Relaxed structures from a DFT study of an adatom of Co on free-standing monolayer h-BN

They can include metastable forms and reference structures, such as a clean host or a free molecule. Learned potentials proposed many of the starting structures, and made any amorphous part.

A slab (B81CoN81, net moment 3 μB), relaxed in r2SCAN+rVV10:
163
Lattice="22.4948 0 0 -11.2474 19.4811 0 0 0 16" pbc="T T F"
N -2.499 10.101 6.85
N 0 10.101 6.849
N 2.5 10.101 6.849
B -1.249 10.823 6.848
B 1.25 10.823 6.848
B 3.749 10.823 6.849
N -1.249 12.266 6.847
N 1.25 12.266 6.846
N 3.749 12.266 6.849
B -2.499 12.987 6.85
B 0 12.987 6.846
B 2.5 12.987 6.848
N 0 14.43 6.847
N 2.5 14.43 6.849
B 1.25 15.152 6.848
N 1.25 16.595 6.85
B 5.005 0.001 6.896
B 7.501 0 6.869
B 9.999 0 6.857
B 12.497 0 6.854
B 14.996 0 6.861
B 17.494 0 6.875
B 19.99 0.001 6.901
N -0.001 1.447 6.921
N 2.501 1.447 6.919
N 5.001 1.444 6.893
N 7.5 1.443 6.869
N 9.998 1.443 6.857
N 12.497 1.443 6.854
N 14.996 1.443 6.861
N 17.495 1.443 6.875
N 19.994 1.444 6.898
B -1.253 2.168 6.902
B 1.25 2.169 6.915
B 3.753 2.168 6.898
B 6.251 2.166 6.878
B 8.749 2.165 6.861
B 11.248 2.165 6.855
B 13.747 2.165 6.857
B 16.246 2.165 6.867
B 18.744 2.165 6.883
N -1.251 3.609 6.885
N 1.25 3.609 6.891
N 3.751 3.609 6.881
N 6.25 3.608 6.87
N 8.749 3.608 6.859
N 11.248 3.608 6.854
N 13.747 3.608 6.856
N 16.246 3.608 6.864
N 18.745 3.608 6.875
B -2.501 4.33 6.876
B 0 4.33 6.883
B 2.501 4.331 6.881
B 5.001 4.331 6.872
B 7.5 4.33 6.862
B 9.998 4.329 6.855
B 12.497 4.329 6.854
B 14.996 4.329 6.858
B 17.495 4.33 6.867
N -2.5 5.773 6.866
N 0 5.772 6.87
N 2.5 5.772 6.869
N 5 5.773 6.863
N 7.499 5.772 6.857
N 9.998 5.772 6.853
N 12.497 5.772 6.853
N 14.997 5.772 6.855
N 17.496 5.772 6.861
B -3.749 6.494 6.861
B -1.25 6.494 6.864
B 1.25 6.494 6.866
B 3.75 6.494 6.863
B 6.249 6.494 6.858
B 8.749 6.494 6.854
B 11.248 6.493 6.853
B 13.747 6.493 6.854
B 16.246 6.494 6.857
N -3.749 7.937 6.855
N -1.249 7.937 6.856
N 1.25 7.937 6.857
N 3.75 7.937 6.856
N 6.249 7.937 6.854
N 8.748 7.936 6.853
N 11.248 7.936 6.853
N 13.747 7.936 6.853
N 16.246 7.936 6.854
B -4.999 8.658 6.854
B -2.499 8.658 6.854
B 0 8.658 6.854
B 2.5 8.658 6.854
B 4.999 8.658 6.853
B 7.499 8.658 6.853
B 9.998 8.658 6.854
B 12.497 8.658 6.854
B 14.997 8.658 6.854
N -4.998 10.101 6.852
N 4.999 10.101 6.851
N 7.498 10.101 6.853
N 9.998 10.101 6.856
N 12.497 10.101 6.858
N 14.997 10.101 6.856
B -6.248 10.822 6.856
B -3.749 10.822 6.851
B 6.249 10.822 6.853
B 8.748 10.822 6.857
B 11.248 10.822 6.861
B 13.747 10.822 6.86
N -6.248 12.265 6.859
N -3.749 12.265 6.852
N 6.249 12.265 6.855
N 8.748 12.265 6.862
N 11.248 12.265 6.868
N 13.747 12.265 6.867
B -7.497 12.985 6.868
B -4.998 12.986 6.858
B 4.999 12.987 6.853
B 7.498 12.986 6.862
B 9.997 12.985 6.87
B 12.497 12.985 6.876
N -7.497 14.428 6.877
N -4.998 14.43 6.863
N -2.499 14.43 6.852
N 4.999 14.43 6.856
N 7.498 14.43 6.868
N 9.997 14.428 6.88
N 12.497 14.429 6.891
B -8.746 15.146 6.895
B 11.246 15.146 6.896
B -6.247 15.15 6.875
B -3.748 15.151 6.86
B -1.249 15.152 6.85
B 3.749 15.152 6.854
B 6.248 15.151 6.865
B 8.747 15.15 6.88
N -8.745 16.591 6.916
N -6.247 16.594 6.884
N -3.748 16.595 6.863
N -1.249 16.595 6.852
N 3.749 16.595 6.856
N 6.248 16.595 6.869
N 8.747 16.594 6.889
N 11.245 16.591 6.918
B -7.494 17.314 6.91
B -4.997 17.316 6.876
B -2.498 17.316 6.858
B 0.001 17.316 6.852
B 2.5 17.316 6.854
B 4.998 17.316 6.864
B 7.497 17.316 6.882
B 9.994 17.314 6.914
N -7.493 18.759 6.917
N -4.996 18.759 6.878
N -2.498 18.759 6.86
N 0.001 18.759 6.853
N 2.499 18.759 6.855
N 4.998 18.759 6.866
N 7.497 18.759 6.884
N 9.993 18.759 6.92
B 2.519 0.011 6.976
B 22.476 0.011 6.977
B 12.497 17.294 6.975
N -9.997 18.759 7.034
Co -9.997 18.757 9.154

A slab (B81CoN81, net moment 1 μB), relaxed in r2SCAN+rVV10:
163
Lattice="22.4948 0 0 -11.2474 19.4811 0 0 0 16" pbc="T T F"
B 2.514 0.005 7.007
B 5.003 -0.001 6.967
B 7.499 -0.001 6.965
B 9.997 -0.001 6.967
B 12.495 -0.001 6.97
B 14.994 -0.001 6.974
B 17.491 -0.001 6.975
B 19.988 -0.001 6.977
B 22.477 0.005 7.014
N -0.004 1.447 6.979
N 2.5 1.447 6.974
N 4.999 1.442 6.971
N 7.498 1.442 6.967
N 9.997 1.442 6.968
N 12.495 1.442 6.971
N 14.994 1.442 6.975
N 17.493 1.442 6.977
N 19.992 1.442 6.981
B 1.248 2.169 6.974
B 3.751 2.167 6.972
B 6.249 2.164 6.97
B 8.747 2.163 6.968
B 11.246 2.163 6.97
B 13.745 2.163 6.974
B 16.243 2.163 6.977
B 18.742 2.164 6.979
B 21.239 2.167 6.979
N -1.253 3.608 6.973
N 1.248 3.609 6.965
N 3.749 3.608 6.968
N 6.248 3.607 6.969
N 8.747 3.606 6.97
N 11.246 3.606 6.972
N 13.745 3.606 6.975
N 16.244 3.606 6.977
N 18.743 3.607 6.978
B -0.003 4.33 6.97
B 2.499 4.33 6.967
B 4.999 4.329 6.969
B 7.497 4.328 6.97
B 9.996 4.328 6.972
B 12.495 4.328 6.974
B 14.994 4.328 6.977
B 17.493 4.328 6.977
B 19.992 4.329 6.975
N -2.502 5.772 6.973
N -0.002 5.772 6.968
N 2.498 5.772 6.967
N 4.998 5.772 6.969
N 7.497 5.771 6.971
N 9.996 5.771 6.974
N 12.495 5.771 6.976
N 14.995 5.771 6.977
N 17.494 5.771 6.976
B -1.252 6.493 6.97
B 1.248 6.493 6.968
B 3.748 6.493 6.968
B 6.247 6.493 6.971
B 8.747 6.492 6.974
B 11.246 6.492 6.976
B 13.745 6.492 6.977
B 16.244 6.492 6.977
B 18.743 6.493 6.974
N -3.751 7.936 6.973
N -1.252 7.936 6.969
N 1.248 7.936 6.968
N 3.748 7.936 6.969
N 6.247 7.936 6.972
N 8.746 7.935 6.976
N 11.246 7.935 6.978
N 13.745 7.935 6.978
N 16.244 7.935 6.976
B -2.501 8.657 6.971
B -0.002 8.657 6.968
B 2.498 8.657 6.969
B 4.997 8.657 6.971
B 7.497 8.657 6.975
B 9.996 8.656 6.978
B 12.495 8.656 6.979
B 14.995 8.656 6.978
B 17.494 8.657 6.974
N -5.001 10.099 6.973
N -2.501 10.1 6.97
N -0.002 10.1 6.968
N 2.498 10.1 6.969
N 4.997 10.1 6.973
N 7.496 10.099 6.976
N 9.996 10.099 6.98
N 12.495 10.099 6.981
N 14.995 10.099 6.978
B -3.751 10.821 6.971
B -1.251 10.821 6.968
B 1.248 10.821 6.969
B 3.747 10.821 6.971
B 6.247 10.821 6.975
B 8.746 10.82 6.979
B 11.246 10.82 6.982
B 13.745 10.82 6.98
B 16.245 10.82 6.975
N -6.25 12.263 6.974
N -3.751 12.264 6.969
N -1.251 12.264 6.967
N 1.248 12.264 6.969
N 3.747 12.264 6.972
N 6.246 12.264 6.976
N 8.746 12.263 6.979
N 11.245 12.263 6.983
N 13.745 12.263 6.98
B -5 12.985 6.97
B -2.501 12.985 6.967
B -0.002 12.986 6.968
B 2.497 12.986 6.97
B 4.997 12.985 6.974
B 7.496 12.985 6.977
B 9.995 12.984 6.981
B 12.495 12.984 6.983
B 14.995 12.984 6.977
N -7.499 14.427 6.974
N -5 14.428 6.967
N -2.501 14.429 6.965
N -0.002 14.429 6.967
N 2.497 14.429 6.97
N 4.997 14.429 6.973
N 7.496 14.428 6.976
N 9.995 14.427 6.979
N 12.495 14.427 6.984
B -6.249 15.149 6.969
B -3.75 15.15 6.965
B 6.246 15.15 6.974
B 8.745 15.149 6.976
B 11.244 15.145 6.982
B 13.747 15.145 6.98
B -1.251 15.15 6.966
B 1.248 15.15 6.969
B 3.747 15.15 6.972
N -8.747 16.59 6.977
N -6.249 16.592 6.964
N -3.75 16.593 6.963
N -1.251 16.593 6.965
N 1.248 16.593 6.969
N 3.747 16.593 6.972
N 6.246 16.593 6.973
N 8.744 16.592 6.972
N 11.243 16.59 6.979
B -7.495 17.313 6.969
B -4.998 17.315 6.963
B -2.5 17.315 6.964
B -0.001 17.315 6.967
B 2.497 17.315 6.971
B 4.996 17.315 6.973
B 7.494 17.315 6.973
B 9.991 17.313 6.975
B 12.495 17.295 6.994
N -9.999 18.756 6.989
N -7.492 18.756 6.967
N -4.997 18.758 6.962
N -2.5 18.758 6.964
N -0.001 18.758 6.968
N 2.497 18.758 6.971
N 4.995 18.758 6.974
N 7.493 18.758 6.973
N 9.988 18.756 6.974
Co -10.016 19.062 9.038

A slab (B81CoN81, charge +1, net moment 2 μB), relaxed in HSE06:
163
Lattice="22.4557 0 0 -11.2278 19.4472 0 0 0 16" pbc="T T F"
B 5.003 0.005 7.145
B 7.492 0.003 7.107
B 9.982 0.002 7.089
B 12.474 0.002 7.087
B 14.964 0.003 7.102
B 17.453 0.005 7.139
N 4.993 1.442 7.141
N 7.487 1.441 7.107
N 9.981 1.441 7.088
N 12.475 1.441 7.086
N 14.969 1.441 7.102
N 17.463 1.442 7.135
N 0 1.451 7.144
B -1.255 2.175 7.142
B 1.255 2.175 7.143
B 3.754 2.169 7.144
B 6.245 2.165 7.117
B 8.736 2.163 7.094
B 11.228 2.162 7.085
B 13.719 2.163 7.091
B 16.211 2.165 7.112
B 18.702 2.169 7.139
N -1.249 3.603 7.12
N 1.249 3.603 7.122
N 3.745 3.602 7.122
N 6.24 3.602 7.107
N 8.734 3.602 7.091
N 11.228 3.602 7.084
N 13.722 3.602 7.088
N 16.216 3.602 7.102
N 18.711 3.602 7.117
B -2.501 4.328 7.111
B 0 4.328 7.11
B 2.501 4.328 7.114
B 4.996 4.325 7.107
B 7.489 4.323 7.095
B 9.982 4.322 7.086
B 12.474 4.322 7.084
B 14.967 4.323 7.091
B 17.46 4.325 7.103
N -2.496 5.763 7.097
N 0 5.762 7.096
N 2.496 5.763 7.099
N 4.992 5.762 7.096
N 7.486 5.762 7.09
N 9.981 5.762 7.086
N 12.475 5.762 7.085
N 14.97 5.762 7.087
N 17.464 5.762 7.093
B -3.746 6.485 7.091
B -1.249 6.485 7.091
B 1.249 6.485 7.092
B 3.746 6.485 7.093
B 6.24 6.483 7.091
B 8.734 6.481 7.088
B 11.228 6.481 7.087
B 13.722 6.481 7.086
B 16.215 6.483 7.088
N -3.743 7.923 7.086
N -1.248 7.922 7.084
N 1.248 7.922 7.085
N 3.743 7.923 7.087
N 6.239 7.922 7.089
N 8.733 7.922 7.092
N 11.228 7.922 7.093
N 13.723 7.922 7.091
N 16.217 7.922 7.087
B -4.991 8.642 7.086
B -2.496 8.644 7.083
B 0 8.644 7.082
B 2.496 8.644 7.083
B 4.991 8.642 7.087
B 7.486 8.64 7.092
B 9.981 8.639 7.097
B 12.475 8.639 7.097
B 14.97 8.64 7.091
N -4.991 10.083 7.088
N -2.495 10.083 7.082
N 0 10.083 7.079
N 2.496 10.083 7.081
N 4.991 10.083 7.088
N 7.486 10.082 7.098
N 9.981 10.081 7.11
N 12.475 10.081 7.11
N 14.97 10.082 7.099
B -6.237 10.8 7.096
B -3.742 10.803 7.085
B -1.247 10.804 7.08
B 1.248 10.804 7.079
B 3.743 10.803 7.084
B 6.237 10.8 7.095
B 8.732 10.797 7.11
B 11.228 10.795 7.12
B 13.724 10.797 7.11
N -6.238 12.243 7.103
N -3.743 12.244 7.088
N -1.248 12.244 7.08
N 1.248 12.244 7.079
N 3.743 12.244 7.086
N 6.238 12.243 7.101
N 8.733 12.242 7.125
N 11.228 12.241 7.144
N 13.723 12.242 7.126
B -7.482 12.956 7.118
B -4.988 12.962 7.096
B -2.494 12.964 7.084
B 0 12.965 7.079
B 2.494 12.964 7.082
B 4.988 12.962 7.094
B 7.482 12.956 7.116
B 9.979 12.951 7.147
B 12.477 12.951 7.148
N -7.484 14.402 7.127
N -4.99 14.405 7.101
N -2.495 14.406 7.087
N 0 14.406 7.081
N 2.495 14.406 7.084
N 4.99 14.405 7.097
N 7.484 14.402 7.124
B -8.724 15.111 7.148
B -6.232 15.122 7.115
B -3.739 15.125 7.096
B -1.246 15.126 7.084
B 1.247 15.126 7.082
B 3.739 15.125 7.092
B 6.232 15.122 7.111
B 8.724 15.111 7.145
N -8.723 16.561 7.148
N -6.235 16.566 7.126
N -3.741 16.567 7.101
N -1.247 16.567 7.086
N 1.247 16.567 7.085
N 3.742 16.567 7.097
N 6.235 16.566 7.121
N 8.724 16.561 7.145
B -7.469 17.286 7.147
B -4.982 17.288 7.116
B -2.491 17.288 7.094
B 0 17.287 7.085
B 2.492 17.288 7.09
B 4.982 17.288 7.111
B 7.469 17.286 7.142
N -4.988 18.728 7.123
N -2.494 18.728 7.096
N 0 18.728 7.085
N 2.494 18.728 7.092
N 4.988 18.728 7.117
B 0 0.033 7.176
B 2.521 0.015 7.206
B 19.935 0.015 7.202
N 2.497 1.442 7.174
N 19.958 1.442 7.17
N 9.98 14.402 7.176
N 12.476 14.402 7.177
B 11.228 15.095 7.208
B -9.951 17.269 7.178
B 9.951 17.269 7.176
N -7.482 18.728 7.175
N 7.483 18.728 7.17
N 11.228 16.567 7.255
N -9.981 18.726 7.255
N 9.981 18.726 7.253
Co 11.227 18.007 8.921

A slab (B81CoN81, net moment 3 μB), relaxed in HSE06:
163
Lattice="22.4557 0 0 -11.2278 19.4472 0 0 0 16" pbc="T T F"
B 0 0.013 7.026
B 2.504 0.005 7.026
B 4.993 0.001 7.019
B 7.487 0 7.014
B 9.981 0 7.01
B 12.475 0 7.009
B 14.969 0 7.011
B 17.463 0.001 7.015
B 19.952 0.005 7.024
N 0 1.448 7.002
N 2.496 1.442 7.019
N 4.991 1.441 7.019
N 7.486 1.441 7.014
N 9.981 1.441 7.01
N 12.475 1.441 7.009
N 14.97 1.441 7.011
N 17.465 1.441 7.016
N 19.96 1.442 7.017
B -1.249 2.165 7.01
B 1.249 2.165 7.012
B 3.745 2.163 7.019
B 6.239 2.161 7.017
B 8.733 2.161 7.012
B 11.228 2.161 7.009
B 13.722 2.161 7.01
B 16.217 2.161 7.013
B 18.711 2.163 7.016
N -1.248 3.603 7.008
N 1.248 3.603 7.009
N 3.743 3.602 7.015
N 6.238 3.602 7.015
N 8.733 3.601 7.011
N 11.228 3.601 7.009
N 13.723 3.601 7.009
N 16.218 3.602 7.012
N 18.712 3.602 7.013
B -2.496 4.323 7.011
B 0 4.323 7.009
B 2.496 4.323 7.013
B 4.991 4.322 7.015
B 7.486 4.322 7.013
B 9.981 4.322 7.01
B 12.475 4.322 7.009
B 14.97 4.322 7.011
B 17.465 4.322 7.012
N -2.495 5.763 7.01
N 0 5.763 7.009
N 2.496 5.763 7.011
N 4.991 5.762 7.013
N 7.486 5.762 7.012
N 9.98 5.762 7.01
N 12.475 5.762 7.01
N 14.97 5.762 7.01
N 17.465 5.762 7.011
B -3.743 6.483 7.011
B -1.248 6.483 7.01
B 1.248 6.483 7.01
B 3.743 6.483 7.012
B 6.238 6.482 7.013
B 8.733 6.482 7.012
B 11.228 6.482 7.011
B 13.723 6.482 7.011
B 16.218 6.482 7.011
N -3.743 7.923 7.011
N -1.248 7.923 7.009
N 1.248 7.923 7.009
N 3.743 7.923 7.011
N 6.238 7.923 7.012
N 8.733 7.923 7.013
N 11.228 7.922 7.013
N 13.723 7.923 7.012
N 16.218 7.923 7.012
B -4.99 8.643 7.011
B -2.495 8.643 7.01
B 0 8.643 7.009
B 2.495 8.643 7.01
B 4.99 8.643 7.012
B 7.485 8.643 7.013
B 9.98 8.642 7.014
B 12.475 8.642 7.014
B 14.97 8.643 7.013
N -4.99 10.083 7.011
N -2.495 10.084 7.009
N 0 10.084 7.008
N 2.495 10.084 7.009
N 4.99 10.083 7.011
N 7.485 10.083 7.013
N 9.98 10.083 7.016
N 12.476 10.083 7.016
N 14.971 10.083 7.014
B -6.237 10.803 7.013
B -3.742 10.804 7.011
B -1.247 10.804 7.009
B 1.248 10.804 7.008
B 3.743 10.804 7.01
B 6.237 10.803 7.012
B 8.733 10.803 7.015
B 11.228 10.802 7.018
B 13.723 10.803 7.016
N -6.237 12.244 7.013
N -3.742 12.244 7.01
N -1.247 12.244 7.008
N 1.248 12.244 7.008
N 3.742 12.244 7.008
N 6.237 12.244 7.011
N 8.732 12.243 7.015
N 11.228 12.243 7.02
N 13.723 12.243 7.017
B -7.484 12.963 7.014
B -4.989 12.964 7.011
B -2.495 12.964 7.009
B 0 12.965 7.008
B 2.495 12.964 7.008
B 4.99 12.964 7.009
B 7.484 12.963 7.012
B 9.98 12.962 7.019
B 12.476 12.962 7.02
N -7.484 14.403 7.011
N -4.989 14.405 7.01
N -2.495 14.405 7.009
N 0 14.405 7.008
N 2.495 14.405 7.007
N 4.989 14.405 7.007
N 7.484 14.403 7.008
N 9.98 14.404 7.019
N 12.476 14.404 7.021
B -8.73 15.122 7.014
B -6.236 15.125 7.011
B -3.742 15.125 7.01
B -1.247 15.125 7.009
B 1.247 15.125 7.008
B 3.742 15.125 7.008
B 6.236 15.125 7.007
B 8.73 15.122 7.011
B 11.228 15.115 7.026
N -8.726 16.562 7.005
N -6.235 16.566 7.011
N -3.741 16.566 7.011
N -1.247 16.566 7.009
N 1.247 16.566 7.008
N 3.742 16.566 7.008
N 6.235 16.566 7.007
N 8.726 16.562 7.001
N 11.228 16.564 7.022
B -9.968 17.279 7.027
B -7.481 17.285 7.013
B -4.988 17.286 7.013
B -2.494 17.286 7.011
B 0 17.286 7.009
B 2.494 17.286 7.008
B 4.988 17.286 7.009
B 7.481 17.285 7.009
B 9.969 17.279 7.025
N -9.979 18.728 7.023
N -7.483 18.727 7.02
N -4.989 18.727 7.015
N -2.494 18.727 7.011
N 0 18.727 7.009
N 2.495 18.727 7.009
N 4.989 18.727 7.011
N 7.484 18.727 7.016
N 9.979 18.728 7.021
Co 11.229 18.004 8.999

A slab (B81CoN81, net moment 3 μB), relaxed in HSE06:
163
Lattice="22.4557 0 0 -11.2278 19.4472 0 0 0 16" pbc="T T F"
B 4.994 0.001 6.804
B 7.487 0 6.774
B 9.981 0 6.759
B 12.475 0 6.754
B 14.97 0 6.759
B 17.464 0 6.774
B 19.957 0.001 6.804
N -0.001 1.442 6.831
N 2.496 1.442 6.831
N 4.991 1.441 6.797
N 7.486 1.441 6.771
N 9.981 1.441 6.757
N 12.475 1.441 6.753
N 14.97 1.441 6.758
N 17.465 1.441 6.772
N 19.96 1.441 6.796
B -1.251 2.163 6.804
B 1.248 2.164 6.825
B 3.746 2.163 6.804
B 6.239 2.162 6.78
B 8.734 2.161 6.763
B 11.228 2.161 6.754
B 13.723 2.161 6.754
B 16.217 2.161 6.763
B 18.711 2.162 6.78
N -1.248 3.602 6.785
N 1.248 3.601 6.797
N 3.743 3.602 6.785
N 6.238 3.602 6.772
N 8.733 3.601 6.759
N 11.228 3.601 6.752
N 13.723 3.601 6.752
N 16.218 3.601 6.759
N 18.713 3.602 6.772
B -2.496 4.323 6.774
B -0.001 4.322 6.786
B 2.496 4.322 6.786
B 4.991 4.322 6.774
B 7.486 4.322 6.763
B 9.981 4.322 6.754
B 12.475 4.322 6.751
B 14.97 4.322 6.754
B 17.465 4.322 6.763
N -2.495 5.762 6.765
N 0 5.762 6.772
N 2.495 5.762 6.772
N 4.99 5.762 6.765
N 7.486 5.762 6.758
N 9.98 5.762 6.752
N 12.475 5.762 6.75
N 14.97 5.762 6.752
N 17.465 5.762 6.758
B -3.743 6.483 6.759
B -1.248 6.483 6.765
B 1.248 6.483 6.768
B 3.743 6.483 6.765
B 6.238 6.483 6.759
B 8.733 6.482 6.754
B 11.228 6.482 6.751
B 13.723 6.482 6.751
B 16.218 6.482 6.754
N -3.743 7.923 6.755
N -1.248 7.923 6.758
N 1.248 7.923 6.76
N 3.743 7.923 6.758
N 6.238 7.923 6.755
N 8.733 7.923 6.753
N 11.228 7.923 6.752
N 13.723 7.923 6.752
N 16.218 7.923 6.753
B -4.99 8.643 6.755
B -2.495 8.643 6.756
B 0 8.643 6.757
B 2.495 8.643 6.757
B 4.99 8.643 6.755
B 7.485 8.643 6.754
B 9.98 8.643 6.754
B 12.475 8.643 6.754
B 14.97 8.643 6.754
N -4.99 10.084 6.755
N -2.495 10.084 6.753
N 0 10.084 6.753
N 2.495 10.084 6.752
N 4.99 10.084 6.753
N 7.485 10.084 6.755
N 9.98 10.083 6.758
N 12.475 10.083 6.759
N 14.971 10.083 6.758
B -6.238 10.803 6.759
B -3.743 10.804 6.755
B -1.248 10.804 6.753
B 1.248 10.804 6.752
B 3.743 10.804 6.753
B 6.238 10.804 6.755
B 8.733 10.803 6.759
B 11.228 10.803 6.763
B 13.723 10.803 6.763
N -6.238 12.244 6.765
N -3.743 12.244 6.758
N -1.248 12.244 6.753
N 1.248 12.244 6.751
N 3.743 12.244 6.752
N 6.238 12.244 6.758
N 8.733 12.244 6.765
N 11.228 12.244 6.771
N 13.723 12.244 6.771
B -7.485 12.963 6.774
B -4.99 12.964 6.765
B -2.495 12.965 6.757
B 0 12.965 6.752
B 2.495 12.965 6.752
B 4.99 12.965 6.757
B 7.485 12.964 6.765
B 9.98 12.963 6.774
B 12.475 12.963 6.78
N -7.485 14.404 6.784
N -4.99 14.405 6.771
N -2.495 14.405 6.759
N 0 14.405 6.753
N 2.495 14.405 6.753
N 4.99 14.405 6.759
N 7.485 14.405 6.771
N 9.98 14.404 6.784
N 12.475 14.404 6.796
B -8.732 15.121 6.803
B -6.237 15.125 6.785
B -3.742 15.125 6.768
B -1.247 15.126 6.757
B 1.248 15.126 6.753
B 3.743 15.126 6.757
B 6.238 15.125 6.768
B 8.732 15.125 6.785
B 11.227 15.121 6.803
N -8.732 16.564 6.83
N -6.238 16.566 6.795
N -3.743 16.566 6.771
N -1.248 16.566 6.758
N 1.248 16.566 6.753
N 3.743 16.566 6.758
N 6.238 16.566 6.772
N 8.733 16.566 6.796
N 11.227 16.564 6.83
B -7.483 17.285 6.824
B -4.989 17.286 6.785
B -2.495 17.286 6.765
B 0 17.286 6.755
B 2.495 17.286 6.755
B 4.99 17.286 6.765
B 7.484 17.286 6.785
B 9.978 17.285 6.824
N -7.483 18.727 6.83
N -4.989 18.727 6.785
N -2.495 18.727 6.765
N 0 18.727 6.755
N 2.495 18.727 6.755
N 4.99 18.727 6.765
N 7.484 18.727 6.785
N 9.978 18.727 6.83
B 2.51 0.008 6.888
B 22.441 0.009 6.887
B 12.475 17.269 6.887
N -9.98 18.727 6.979
Co -9.977 18.722 9.25

A slab (B81CoN81, charge +2, net moment 1 μB), relaxed in HSE06:
163
Lattice="22.4557 0 0 -11.2278 19.4472 0 0 0 16" pbc="T T F"
N -3.743 7.923 7.04
N -1.248 7.923 7.033
N 1.248 7.922 7.033
N 3.743 7.923 7.04
B -4.991 8.641 7.041
B -2.496 8.644 7.028
B 0.001 8.644 7.023
B 2.495 8.642 7.029
B 4.989 8.644 7.042
N -4.99 10.083 7.038
N -2.495 10.084 7.018
N 0 10.083 7.01
N 2.495 10.084 7.019
N 4.99 10.083 7.04
B -3.741 10.804 7.027
B -1.248 10.802 7.01
B 1.247 10.805 7.011
B 3.744 10.804 7.028
N -3.743 12.244 7.031
N -1.247 12.244 7.01
N 1.248 12.244 7.011
N 3.743 12.244 7.032
B -2.496 12.966 7.022
B 0.002 12.965 7.011
B 2.494 12.963 7.024
N -2.495 14.405 7.032
N 0 14.405 7.02
N 2.495 14.405 7.034
B -1.247 15.124 7.03
B 1.246 15.127 7.03
N -1.247 16.566 7.042
N 1.248 16.566 7.043
B 0.002 17.287 7.045
B 7.491 0.002 7.094
B 9.981 -0.001 7.063
B 12.474 0.002 7.063
B 14.967 0.002 7.095
N 4.993 1.442 7.148
N 7.487 1.441 7.095
N 9.981 1.441 7.067
N 12.475 1.441 7.067
N 14.969 1.441 7.096
N 17.463 1.442 7.15
B 6.243 2.163 7.111
B 8.734 2.163 7.076
B 11.23 2.162 7.064
B 13.72 2.16 7.077
B 16.212 2.164 7.113
N -1.249 3.604 7.131
N 1.249 3.603 7.13
N 3.745 3.603 7.12
N 6.24 3.602 7.094
N 8.734 3.601 7.072
N 11.228 3.601 7.064
N 13.722 3.602 7.072
N 16.217 3.602 7.095
N 18.711 3.602 7.121
B -2.5 4.327 7.108
B 0.001 4.327 7.109
B 2.5 4.325 7.108
B 4.993 4.325 7.093
B 7.489 4.323 7.075
B 9.981 4.32 7.064
B 12.474 4.323 7.064
B 14.97 4.323 7.076
B 17.461 4.323 7.094
N -2.496 5.763 7.074
N 0 5.762 7.072
N 2.496 5.763 7.074
N 4.991 5.762 7.07
N 7.486 5.762 7.065
N 9.981 5.762 7.062
N 12.475 5.762 7.062
N 14.97 5.762 7.065
N 17.465 5.763 7.07
B -3.743 6.484 7.06
B -1.248 6.482 7.058
B 1.248 6.485 7.058
B 3.745 6.484 7.06
B 6.239 6.481 7.06
B 8.732 6.483 7.061
B 11.23 6.482 7.062
B 13.722 6.48 7.061
B 16.216 6.484 7.06
N 6.238 7.923 7.052
N 8.733 7.922 7.063
N 11.228 7.922 7.068
N 13.723 7.922 7.062
N 16.218 7.923 7.051
B 7.487 8.642 7.059
B 9.98 8.639 7.072
B 12.474 8.642 7.071
B 14.972 8.642 7.058
N 7.486 10.083 7.067
N 9.98 10.081 7.089
N 12.475 10.082 7.088
N 14.971 10.082 7.066
B -6.238 10.803 7.056
B 6.237 10.801 7.057
B 8.731 10.8 7.089
B 11.229 10.798 7.105
B 13.723 10.798 7.088
N -6.238 12.243 7.069
N 6.237 12.243 7.071
N 8.733 12.242 7.114
N 11.228 12.241 7.141
N 13.723 12.242 7.113
B -7.482 12.958 7.102
B -4.989 12.962 7.055
B 4.989 12.964 7.056
B 7.484 12.959 7.103
B 12.476 12.953 7.15
N -7.484 14.403 7.125
N -4.99 14.405 7.069
N 4.99 14.405 7.071
N 7.484 14.402 7.126
B -6.234 15.123 7.104
B -3.74 15.125 7.056
B 3.742 15.126 7.058
B 6.233 15.122 7.106
N -6.235 16.566 7.127
N -3.741 16.567 7.073
N 3.742 16.566 7.074
N 6.235 16.566 7.129
B -4.983 17.287 7.106
B -2.494 17.288 7.061
B 2.493 17.286 7.062
B 4.983 17.288 7.108
N -4.987 18.728 7.119
N -2.494 18.727 7.071
N 0 18.727 7.055
N 2.494 18.727 7.072
N 4.988 18.728 7.121
B 0 0.032 7.233
B 2.52 0.014 7.246
B 5.001 0.005 7.156
B 17.454 0.004 7.158
B 19.936 0.014 7.247
N 2.498 1.442 7.204
N 19.958 1.442 7.206
N 0 1.451 7.189
B -1.255 2.173 7.173
B 1.255 2.174 7.172
B 3.753 2.168 7.156
B 18.704 2.168 7.158
B 9.979 12.953 7.15
N 9.98 14.402 7.198
N 12.476 14.402 7.198
B -8.725 15.112 7.167
B 8.725 15.113 7.168
B 11.228 15.096 7.241
N -8.723 16.561 7.184
N 8.724 16.561 7.185
B -9.953 17.27 7.23
B -7.47 17.286 7.17
B 7.471 17.286 7.171
B 9.952 17.27 7.23
N -7.482 18.728 7.203
N 7.482 18.728 7.205
N 11.228 16.566 7.308
N -9.981 18.726 7.311
N 9.981 18.726 7.312
Co 11.231 18.003 8.99
